Relaxed structures: Pnnm OsAs2(010) on C2/m Ga4GeO8(20-1)

3 cells of OsAs2(010) on 2 of Ga4GeO8(20-1), with [10-1] along [010]; the film is strained by −1.5% and −4.1% in the plane and +1.4% along its normal. The learned potential PET-MAD placed the film on the substrate, for up to three pairs of terminations. DFT then relaxed up to 6 Å on each side of the interface, with the rest of the substrate held and the rest of the film rigid, and the same atoms of each slab alone.

The interface (48 As, 24 Ga, 6 Ge, 48 O and 24 Os atoms), relaxed in r2SCAN+rVV10:
150
Lattice="-6.0142 0 0 -1.5036 -7.7177 0 0 0 57.6" pbc="T T F"
O -4.511 -6.616 6.885
O -1.504 -6.616 6.885
Ga -6.014 -6.803 7.763
Ga -3.007 -6.803 7.763
O -4.513 -0.624 8.914
O -1.506 -0.624 8.914
O -6.015 -5.354 9.118
O -3.008 -5.354 9.118
O -6.016 -2.865 9.239
O -3.009 -2.865 9.239
Ga -4.513 -4.063 9.34
Ga -1.506 -4.063 9.34
Ge -6.017 -1.131 9.976
Ge -3.01 -1.131 9.976
O -4.513 -7.181 10.801
O -1.506 -7.181 10.801
Ga -6.016 -6.054 11.062
Ga -3.009 -6.054 11.062
O -4.513 -1.682 11.139
O -1.506 -1.682 11.139
O -4.511 -4.606 11.207
O -1.504 -4.606 11.207
Ga -4.511 -3.092 12.315
Ga -1.504 -3.092 12.315
O -6.014 -6.182 13.004
O -3.007 -6.182 13.004
O -6.014 -3.144 13.336
O -3.007 -3.144 13.336
Ga -4.511 -6.27 14.03
Ga -1.504 -6.27 14.03
O -6.014 -0.096 15.04
O -3.007 -0.096 15.04
O -4.511 -4.779 15.167
O -1.504 -4.779 15.167
Ga -6.014 -3.408 15.262
Ga -3.007 -3.408 15.262
O -4.511 -2.258 15.581
O -1.504 -2.258 15.581
Ge -4.511 -0.536 16.204
Ge -1.504 -0.536 16.204
O -6.014 -6.532 16.827
O -3.007 -6.532 16.827
Ga -4.511 -5.382 17.146
Ga -1.504 -5.382 17.146
O -6.014 -4.011 17.241
O -3.007 -4.011 17.241
O -6.014 -0.976 17.368
O -3.007 -0.976 17.368
Ga -6.014 -2.52 18.378
Ga -3.007 -2.52 18.378
O -4.511 -5.646 19.072
O -1.504 -5.646 19.072
O -4.511 -2.608 19.404
O -1.504 -2.608 19.404
Ga -6.014 -5.737 20.084
Ga -3.007 -5.733 20.089
O -6.01 -7.184 21.224
O -3.009 -7.186 21.229
O -6.008 -4.239 21.243
O -3.011 -4.24 21.251
Ga -4.508 -2.814 21.319
Ga -1.504 -2.812 21.324
O -6.013 -1.692 21.639
O -3.007 -1.69 21.648
Ge -4.508 -7.705 22.382
Ge -1.504 -7.7 22.364
O -4.51 -5.987 23.146
O -1.501 -5.98 23.116
Ga -6.014 -4.804 23.125
Ga -3.003 -4.803 23.149
O -1.502 -3.471 23.336
O -4.509 -3.487 23.369
O -4.524 -0.483 23.466
O -1.49 -0.483 23.492
Ga -4.576 -1.998 24.522
Ga -1.458 -2.022 24.542
O -3.014 -1.979 25.485
O -6.024 -2.229 25.581
As -1.946 -4.942 26.649
As -6.439 -7.357 26.838
As -3.365 -2.37 27.328
Os -5.607 -1.852 27.823
Os -2.636 -6.966 27.899
Os -4.09 -4.532 27.882
As -6.418 -4.083 28.528
As -4.947 -6.651 28.65
As -1.758 -1.379 28.763
As -1.913 -6.628 30.098
As -3.417 -4.076 30.097
As -4.915 -1.487 30.073
Os -5.671 -7.062 30.949
Os -1.158 -4.481 30.908
Os -2.656 -1.907 30.936
As -3.43 -7.472 31.811
As -4.931 -4.911 31.794
As -6.413 -2.343 31.785
As -6.414 -7.482 33.213
As -1.903 -4.91 33.213
As -3.407 -2.337 33.213
Os -2.656 -7.046 34.076
Os -4.16 -4.473 34.076
Os -5.663 -1.901 34.076
As -4.916 -6.618 34.927
As -6.419 -4.045 34.927
As -1.908 -1.472 34.927
As -1.906 -6.617 36.361
As -3.409 -4.045 36.361
As -4.913 -1.472 36.361
Os -5.664 -7.043 37.212
Os -1.153 -4.47 37.212
Os -2.657 -1.898 37.212
As -3.407 -7.478 38.074
As -4.91 -4.905 38.074
As -6.414 -2.333 38.074
As -6.414 -7.482 39.495
As -1.903 -4.91 39.495
As -3.407 -2.337 39.495
Os -2.656 -7.046 40.358
Os -4.16 -4.473 40.358
Os -5.663 -1.901 40.358
As -4.916 -6.618 41.209
As -6.419 -4.045 41.209
As -1.908 -1.472 41.209
As -1.906 -6.617 42.642
As -3.409 -4.045 42.642
As -4.913 -1.472 42.642
Os -5.664 -7.043 43.494
Os -1.153 -4.47 43.494
Os -2.657 -1.898 43.494
As -3.407 -7.478 44.356
As -4.91 -4.905 44.356
As -6.414 -2.333 44.356
As -6.438 -7.482 45.758
As -1.928 -4.91 45.758
As -3.431 -2.337 45.758
Os -2.65 -7.046 46.627
Os -4.154 -4.474 46.627
Os -5.657 -1.901 46.627
As -4.914 -6.634 47.455
As -6.418 -4.061 47.455
As -1.907 -1.489 47.455
As -1.885 -6.616 48.943
As -3.388 -4.044 48.943
As -4.892 -1.471 48.943
Os -5.587 -7.002 49.635
Os -1.076 -4.429 49.635
Os -2.579 -1.857 49.635
As -3.409 -7.458 50.742
As -4.913 -4.885 50.742
As -6.416 -2.313 50.742

The strained slab of Pnnm OsAs2(010) alone (48 As and 24 Os atoms), relaxed in r2SCAN+rVV10:
72
Lattice="-6.0142 0 0 -1.5036 -7.7177 0 0 0 38.4" pbc="T T F"
As -6.411 -7.49 7.227
As -1.9 -4.917 7.227
As -3.404 -2.344 7.227
Os -2.595 -7.043 8.332
Os -4.098 -4.47 8.332
Os -5.602 -1.898 8.332
As -4.914 -6.656 9.031
As -6.417 -4.084 9.031
As -1.907 -1.511 9.031
As -1.908 -6.661 10.508
As -3.411 -4.088 10.508
As -4.915 -1.516 10.508
Os -5.669 -7.08 11.353
Os -1.158 -4.507 11.353
Os -2.662 -1.935 11.353
As -3.429 -7.504 12.214
As -4.933 -4.931 12.214
As -6.436 -2.359 12.214
As -6.42 -7.508 13.632
As -1.909 -4.936 13.632
As -3.413 -2.363 13.632
Os -2.662 -7.072 14.495
Os -4.166 -4.499 14.495
Os -5.669 -1.927 14.495
As -4.922 -6.643 15.346
As -6.425 -4.071 15.346
As -1.914 -1.498 15.346
As -1.912 -6.643 16.779
As -3.415 -4.071 16.779
As -4.919 -1.498 16.779
Os -5.67 -7.069 17.631
Os -1.159 -4.496 17.631
Os -2.663 -1.924 17.631
As -3.413 -7.504 18.493
As -4.916 -4.931 18.493
As -6.42 -2.358 18.493
As -6.42 -7.508 19.914
As -1.909 -4.936 19.914
As -3.413 -2.363 19.914
Os -2.662 -7.072 20.777
Os -4.166 -4.499 20.777
Os -5.669 -1.927 20.777
As -4.922 -6.643 21.627
As -6.425 -4.071 21.627
As -1.914 -1.498 21.627
As -1.912 -6.643 23.061
As -3.415 -4.071 23.061
As -4.919 -1.498 23.061
Os -5.67 -7.069 23.913
Os -1.159 -4.496 23.913
Os -2.663 -1.924 23.913
As -3.413 -7.504 24.774
As -4.916 -4.931 24.774
As -6.42 -2.358 24.774
As -6.444 -7.508 26.177
As -1.934 -4.935 26.177
As -3.437 -2.363 26.177
Os -2.656 -7.072 27.046
Os -4.16 -4.5 27.046
Os -5.663 -1.927 27.046
As -4.92 -6.66 27.874
As -6.424 -4.087 27.874
As -1.913 -1.515 27.874
As -1.891 -6.642 29.362
As -3.394 -4.069 29.362
As -4.898 -1.497 29.362
Os -5.593 -7.028 30.053
Os -1.082 -4.455 30.053
Os -2.586 -1.882 30.053
As -3.415 -7.484 31.16
As -4.919 -4.911 31.16
As -6.422 -2.338 31.16
